Relaxed crystal structures

Bi6SeO12 (R-3), relaxed in r2SCAN+rVV10:
{"group": "R-3", "cell": {"a": 10.324, "c": 9.171}, "sites": [["Bi", "18f", 0.048, 0.2406, 0.6582], ["Se", "3a", 0, 0, 0], ["O", "18f", 0.0372, 0.1623, 0.8892], ["O", "18f", 0.0404, 0.2049, 0.3929]]}

Bi6MoO12 (R-3), relaxed in r2SCAN+rVV10:
{"group": "R-3", "cell": {"a": 10.322, "c": 9.315}, "sites": [["Bi", "18f", 0.048, 0.242, 0.6583], ["Mo", "3a", 0, 0, 0], ["O", "18f", 0.0425, 0.1712, 0.8836], ["O", "18f", 0.0401, 0.2019, 0.3869]]}
